Relaxed structures from a DFT study of TaNCl4 adsorbed on N-terminated ε-TaN(10-11)

They can include metastable forms and reference structures, such as a clean host or a free molecule. Learned potentials proposed many of the starting structures, and made any amorphous part.

A slab (Cl4N49Ta49), relaxed in rev-vdW-DF2 with the first 56 atoms held:
102
Lattice="10.7408 0 0 0 10.4199 0 0 0 25" pbc="T T F"
N 3.712 1.023 6
N 9.083 3.628 6
N 3.712 6.233 6
N 9.083 8.838 6
Ta 5.541 0 6.553
Ta 0.17 2.605 6.553
Ta 5.541 5.21 6.553
Ta 0.17 7.815 6.553
Ta 2.224 0 6.961
N 7.594 0.559 6.961
Ta 7.594 2.605 6.961
N 2.224 3.164 6.961
Ta 2.224 5.21 6.961
N 7.594 5.769 6.961
Ta 7.594 7.815 6.961
N 2.224 8.374 6.961
Ta 9.648 0 7.369
Ta 4.277 2.605 7.369
Ta 9.648 5.21 7.369
Ta 4.277 7.815 7.369
N 0.735 1.023 7.922
N 6.106 3.628 7.922
N 0.735 6.233 7.922
N 6.106 8.838 7.922
N 5.292 1.023 8.447
N 10.662 3.628 8.447
N 5.292 6.233 8.447
N 10.662 8.838 8.447
Ta 7.12 0 9
Ta 1.75 2.605 9
Ta 7.12 5.21 9
Ta 1.75 7.815 9
Ta 3.803 0 9.408
N 9.174 0.559 9.408
Ta 9.174 2.605 9.408
N 3.803 3.164 9.408
Ta 3.803 5.21 9.408
N 9.174 5.769 9.408
Ta 9.174 7.815 9.408
N 3.803 8.374 9.408
Ta 0.486 0 9.816
Ta 5.857 2.605 9.816
Ta 0.486 5.21 9.816
Ta 5.857 7.815 9.816
N 2.315 1.023 10.369
N 7.685 3.628 10.369
N 2.315 6.233 10.369
N 7.685 8.838 10.369
N 6.872 1.023 10.894
N 1.501 3.628 10.894
N 6.872 6.233 10.894
N 1.501 8.838 10.894
Ta 8.7 0 11.447
Ta 3.33 2.605 11.447
Ta 8.7 5.21 11.447
Ta 3.33 7.815 11.447
N 0.01 0.568 11.84
Ta 0.011 2.607 11.847
Ta 5.397 5.188 11.844
N 5.386 3.144 11.858
N 0.008 5.755 11.855
Ta 0.023 7.803 11.867
N 5.375 8.37 11.86
Ta 5.378 10.413 11.864
Ta 2.066 0.005 12.264
Ta 7.437 2.609 12.273
Ta 2.067 5.204 12.257
Ta 7.439 7.815 12.275
N 3.88 1.014 12.816
N 9.258 3.623 12.803
N 3.916 6.221 12.79
N 9.277 8.845 12.818
N 3.053 3.617 13.291
N 8.383 0.985 13.368
N 8.424 6.226 13.359
N 3.045 8.801 13.441
Ta 10.312 0.022 13.886
Ta 4.952 2.584 13.931
Ta 10.33 5.206 13.934
Ta 4.977 7.761 13.929
N 1.562 0.657 14.196
Ta 1.513 2.656 14.24
Ta 1.495 7.734 14.238
Ta 6.814 10.415 14.243
N 6.991 3.165 14.323
Ta 6.891 5.168 14.253
N 1.647 5.744 14.319
N 6.967 8.409 14.275
Ta 3.736 5.181 14.588
Ta 3.563 0.104 14.737
Ta 9.053 2.62 14.672
Ta 9.063 7.827 14.659
N 5.333 0.972 15.149
N 0.016 3.591 15.134
N 5.396 6.091 15.14
N 0.117 8.814 15.252
N 9.677 0.984 15.798
Cl 4.359 8.672 16.221
Ta 10.336 10.003 16.808
Cl 1.994 0.212 17.039
Cl 8.543 8.296 17.084
Cl 10.171 0.022 19.101

A slab (Cl4N49Ta49), relaxed in rev-vdW-DF2 with the first 56 atoms held:
102
Lattice="10.7408 0 0 0 10.4199 0 0 0 25" pbc="T T F"
N 3.712 1.023 6
N 9.083 3.628 6
N 3.712 6.233 6
N 9.083 8.838 6
Ta 5.541 0 6.553
Ta 0.17 2.605 6.553
Ta 5.541 5.21 6.553
Ta 0.17 7.815 6.553
Ta 2.224 0 6.961
N 7.594 0.559 6.961
Ta 7.594 2.605 6.961
N 2.224 3.164 6.961
Ta 2.224 5.21 6.961
N 7.594 5.769 6.961
Ta 7.594 7.815 6.961
N 2.224 8.374 6.961
Ta 9.648 0 7.369
Ta 4.277 2.605 7.369
Ta 9.648 5.21 7.369
Ta 4.277 7.815 7.369
N 0.735 1.023 7.922
N 6.106 3.628 7.922
N 0.735 6.233 7.922
N 6.106 8.838 7.922
N 5.292 1.023 8.447
N 10.662 3.628 8.447
N 5.292 6.233 8.447
N 10.662 8.838 8.447
Ta 7.12 0 9
Ta 1.75 2.605 9
Ta 7.12 5.21 9
Ta 1.75 7.815 9
Ta 3.803 0 9.408
N 9.174 0.559 9.408
Ta 9.174 2.605 9.408
N 3.803 3.164 9.408
Ta 3.803 5.21 9.408
N 9.174 5.769 9.408
Ta 9.174 7.815 9.408
N 3.803 8.374 9.408
Ta 0.486 0 9.816
Ta 5.857 2.605 9.816
Ta 0.486 5.21 9.816
Ta 5.857 7.815 9.816
N 2.315 1.023 10.369
N 7.685 3.628 10.369
N 2.315 6.233 10.369
N 7.685 8.838 10.369
N 6.872 1.023 10.894
N 1.501 3.628 10.894
N 6.872 6.233 10.894
N 1.501 8.838 10.894
Ta 8.7 0 11.447
Ta 3.33 2.605 11.447
Ta 8.7 5.21 11.447
Ta 3.33 7.815 11.447
Ta 0.02 7.807 11.848
Ta 5.391 10.399 11.841
N 0.017 0.553 11.859
Ta 0.014 2.596 11.851
N 5.375 3.163 11.855
Ta 5.382 5.202 11.856
N 0.017 5.766 11.858
N 5.376 8.356 11.857
Ta 7.425 2.605 12.265
Ta 2.076 5.215 12.269
Ta 7.434 7.813 12.261
Ta 2.084 10.418 12.274
N 3.922 1.015 12.812
N 9.262 3.631 12.794
N 3.891 6.224 12.822
N 9.274 8.837 12.796
N 8.426 1.005 13.331
N 8.415 6.219 13.319
N 3.022 3.607 13.355
N 3.055 8.826 13.356
Ta 10.355 0.024 13.936
Ta 4.966 2.572 13.928
Ta 10.34 5.242 13.928
Ta 4.966 7.792 13.932
Ta 1.449 2.605 14.246
Ta 6.888 10.373 14.229
N 1.629 0.609 14.29
N 6.983 3.199 14.316
Ta 6.877 5.214 14.251
N 1.601 5.816 14.281
Ta 1.493 7.823 14.259
N 6.999 8.364 14.318
Ta 9.086 2.648 14.595
Ta 9.098 7.845 14.596
Ta 3.72 0.002 14.692
Ta 3.627 5.224 14.733
N 5.437 0.907 15.1
N 10.706 3.608 15.139
N 5.387 6.153 15.125
N 10.739 8.795 15.152
N 4.128 3.354 15.696
Cl 3.28 0.648 17.155
Cl 2.967 5.588 17.24
Ta 3.405 3.187 17.383
Cl 1.176 2.954 18.047
Cl 5.102 3.214 18.909

A slab (Cl4N49Ta49), relaxed in rev-vdW-DF2 with the first 56 atoms held:
102
Lattice="10.7408 0 0 0 10.4199 0 0 0 25" pbc="T T F"
N 3.712 1.023 6
N 9.083 3.628 6
N 3.712 6.233 6
N 9.083 8.838 6
Ta 5.541 0 6.553
Ta 0.17 2.605 6.553
Ta 5.541 5.21 6.553
Ta 0.17 7.815 6.553
Ta 2.224 0 6.961
N 7.594 0.559 6.961
Ta 7.594 2.605 6.961
N 2.224 3.164 6.961
Ta 2.224 5.21 6.961
N 7.594 5.769 6.961
Ta 7.594 7.815 6.961
N 2.224 8.374 6.961
Ta 9.648 0 7.369
Ta 4.277 2.605 7.369
Ta 9.648 5.21 7.369
Ta 4.277 7.815 7.369
N 0.735 1.023 7.922
N 6.106 3.628 7.922
N 0.735 6.233 7.922
N 6.106 8.838 7.922
N 5.292 1.023 8.447
N 10.662 3.628 8.447
N 5.292 6.233 8.447
N 10.662 8.838 8.447
Ta 7.12 0 9
Ta 1.75 2.605 9
Ta 7.12 5.21 9
Ta 1.75 7.815 9
Ta 3.803 0 9.408
N 9.174 0.559 9.408
Ta 9.174 2.605 9.408
N 3.803 3.164 9.408
Ta 3.803 5.21 9.408
N 9.174 5.769 9.408
Ta 9.174 7.815 9.408
N 3.803 8.374 9.408
Ta 0.486 0 9.816
Ta 5.857 2.605 9.816
Ta 0.486 5.21 9.816
Ta 5.857 7.815 9.816
N 2.315 1.023 10.369
N 7.685 3.628 10.369
N 2.315 6.233 10.369
N 7.685 8.838 10.369
N 6.872 1.023 10.894
N 1.501 3.628 10.894
N 6.872 6.233 10.894
N 1.501 8.838 10.894
Ta 8.7 0 11.447
Ta 3.33 2.605 11.447
Ta 8.7 5.21 11.447
Ta 3.33 7.815 11.447
Ta 5.388 5.203 11.849
Ta 0.021 7.797 11.848
N 0.008 0.549 11.862
Ta 0.014 2.594 11.855
N 5.383 3.163 11.858
N 0.005 5.753 11.863
N 5.39 8.373 11.862
Ta 5.385 10.414 11.852
Ta 7.44 2.62 12.254
Ta 2.063 5.207 12.264
Ta 7.455 7.814 12.274
Ta 2.058 10.417 12.271
N 3.899 1.024 12.801
N 9.263 3.62 12.824
N 3.903 6.234 12.798
N 9.287 8.829 12.819
N 8.399 1.035 13.273
N 3.044 3.612 13.324
N 3.056 8.817 13.338
N 8.425 6.216 13.356
Ta 4.972 2.622 13.937
Ta 10.338 5.186 13.94
Ta 4.992 7.848 13.936
Ta 10.316 10.389 13.927
Ta 1.509 7.779 14.24
Ta 6.898 0.01 14.293
N 1.601 0.579 14.327
Ta 1.504 2.592 14.254
N 6.977 3.205 14.281
Ta 6.859 5.217 14.259
N 1.627 5.766 14.322
N 7.009 8.429 14.294
Ta 3.737 0.039 14.602
Ta 3.728 5.239 14.595
Ta 8.985 2.595 14.716
Ta 9.091 7.793 14.696
N 10.739 3.513 15.129
N 0.048 8.739 15.113
N 5.376 0.987 15.153
N 5.37 6.19 15.151
N 8.983 0.568 15.573
Cl 8.532 8.347 17.145
Cl 8.373 2.917 17.27
Ta 8.648 0.488 17.401
Cl 6.524 0.306 18.305
Cl 10.591 0.403 18.596
